Relaxed crystal structures

BeHF (Cmce), relaxed in r2SCAN+rVV10:
{"group": "Cmce", "cell": {"a": 7.182, "b": 7.189, "c": 4.775}, "sites": [["Be", "8f", 0, 0.1331, 0.065], ["F", "8f", 0, 0.1962, 0.3717], ["H", "8d", 0.1511, 0, 0]]}

BeHF (P32), relaxed in r2SCAN+rVV10:
{"group": "P3_2", "cell": {"a": 4.459, "c": 4.845}, "sites": [["Be", "3a", 0.474, 0.0233, 0], ["H", "3a", 0.4234, 0.2974, 0.0987], ["F", "3a", 0.1192, 0.7303, 0.8952]]}

BeHCl (C2221), relaxed in r2SCAN+rVV10:
{"group": "C222_1", "cell": {"a": 4.015, "b": 10.419, "c": 3.848}, "sites": [["Be", "4a", 0.2039, 0, 0], ["H", "4b", 0, 0.0649, 0.25], ["Cl", "4b", 0, 0.3689, 0.25]]}

BeHCl (P21/c), relaxed in r2SCAN+rVV10:
{"group": "P2_1/c", "cell": {"a": 5.706, "b": 3.99, "c": 8.347, "beta": 113.11}, "sites": [["Be", "4e", -0.0003, -0.0014, 0.1544], ["H", "4e", 0.1186, 0.248, 0.2821], ["Cl", "4e", 0.2678, 0.823, 0.0716]]}

BeHCl (P21/c), relaxed in r2SCAN+rVV10:
{"group": "P2_1/c", "cell": {"a": 6.615, "b": 4.109, "c": 6.511, "beta": 104.16}, "sites": [["Be", "4e", 0.1187, 0.1602, 0.2796], ["H", "4e", 0.0781, 0.817, 0.2685], ["Cl", "4e", 0.2967, 0.2516, 0.0741]]}

BeHF (Aem2), relaxed in r2SCAN+rVV10:
{"group": "Aem2", "cell": {"a": 9.241, "b": 8.398, "c": 4.614}, "sites": [["Be", "4c", 0.0736, 0.25, 0.297], ["Be", "8d", 0.3077, 0.4071, 0.3322], ["H", "4c", 0.052, 0.25, -0.0185], ["H", "8d", 0.1501, 0.3931, 0.3564], ["F", "4c", 0.3811, 0.25, 0.4251], ["F", "8d", 0.3492, 0.5515, 0.5186]]}

BeHF (C2/m), relaxed in r2SCAN+rVV10:
{"group": "C2/m", "cell": {"a": 8.676, "b": 5.093, "c": 8.772, "beta": 101.43}, "sites": [["Be", "4i", 0.1144, 0, 0.0002], ["Be", "4i", 0.1149, 0, 0.707], ["Be", "4i", 0.2326, 0, 0.2939], ["H", "4g", 0, 0.2114, 0], ["H", "4i", 0.1871, 0, 0.872], ["H", "4i", 0.2382, 0, 0.1286], ["F", "4i", 0.0661, 0, 0.3307], ["F", "8j", 0.1776, 0.25, 0.6403]]}

BeHF (P-1), relaxed in r2SCAN+rVV10:
{"group": "P-1", "cell": {"a": 4.969, "b": 4.982, "c": 8.7, "alpha": 76.23, "beta": 88.4, "gamma": 60.73}, "sites": [["Be", "2i", 0.1167, 0.1146, 0.4997], ["Be", "2i", 0.1444, 0.1114, 0.792], ["Be", "2i", 0.2028, 0.2333, 0.2067], ["H", "2i", 0.1421, 0.241, 0.622], ["H", "2i", 0.2063, 0.7774, 0.5514], ["H", "2i", 0.2819, 0.1759, 0.377], ["F", "2i", 0.0303, 0.4084, 0.8575], ["F", "2i", 0.0767, 0.0248, 0.1693], ["F", "2i", 0.4809, 0.8589, 0.8606]]}

BeHF (P-1), relaxed in r2SCAN:
{"group": "P-1", "cell": {"a": 5.021, "b": 5.028, "c": 8.883, "alpha": 77.15, "beta": 88.97, "gamma": 60.63}, "sites": [["Be", "2i", 0.1146, 0.1141, 0.4998], ["Be", "2i", 0.1532, 0.1101, 0.7872], ["Be", "2i", 0.1921, 0.2345, 0.212], ["H", "2i", 0.1458, 0.2356, 0.621], ["H", "2i", 0.2065, 0.7805, 0.5462], ["H", "2i", 0.2706, 0.1794, 0.3784], ["F", "2i", 0.0247, 0.4078, 0.8516], ["F", "2i", 0.0489, 0.0438, 0.1733], ["F", "2i", 0.4918, 0.8752, 0.8524]]}

BeHF (P-4), relaxed in r2SCAN+rVV10:
{"group": "P-4", "cell": {"a": 4.154, "c": 13.322}, "sites": [["Be", "1a", 0, 0, 0], ["Be", "2g", 0, 0.5, 0.1102], ["Be", "2f", 0.5, 0.5, 0.225], ["Be", "2g", 0, 0.5, 0.6367], ["Be", "1b", 0, 0, 0.5], ["H", "4h", 0.1591, 0.2501, 0.0552], ["H", "4h", 0.249, 0.6561, 0.1664], ["F", "4h", 0.6625, 0.7514, 0.2941], ["F", "4h", 0.7501, 0.166, 0.4316]]}

BeHF (C2), relaxed in r2SCAN+rVV10:
{"group": "C2", "cell": {"a": 7.683, "b": 4.427, "c": 19.343, "beta": 89.98}, "sites": [["Be", "2a", 0, 0.4837, 0], ["Be", "4c", 0.7614, 0.7652, 0.0769], ["Be", "4c", 0.2352, 0.763, 0.1539], ["Be", "4c", 0.004, 0.4677, 0.2322], ["Be", "4c", 0.7719, 0.7806, 0.3222], ["Be", "4c", 0.2255, 0.7803, 0.4111], ["Be", "2b", 0, 0.455, 0.5], ["H", "4c", 0.1292, 0.2746, 0.0247], ["H", "4c", 0.931, 0.6801, 0.052], ["H", "4c", 0.8051, 0.0597, 0.1034], ["H", "4c", 0.195, 0.0589, 0.1275], ["H", "4c", 0.0676, 0.6647, 0.1776], ["H", "4c", 0.8602, 0.2782, 0.2082], ["F", "4c", 0.1425, 0.2525, 0.2612], ["F", "4c", 0.9463, 0.6628, 0.2944], ["F", "4c", 0.7964, 0.1069, 0.3475], ["F", "4c", 0.2021, 0.1064, 0.3858], ["F", "4c", 0.0513, 0.6557, 0.4377], ["F", "4c", 0.8517, 0.2537, 0.4731]]}
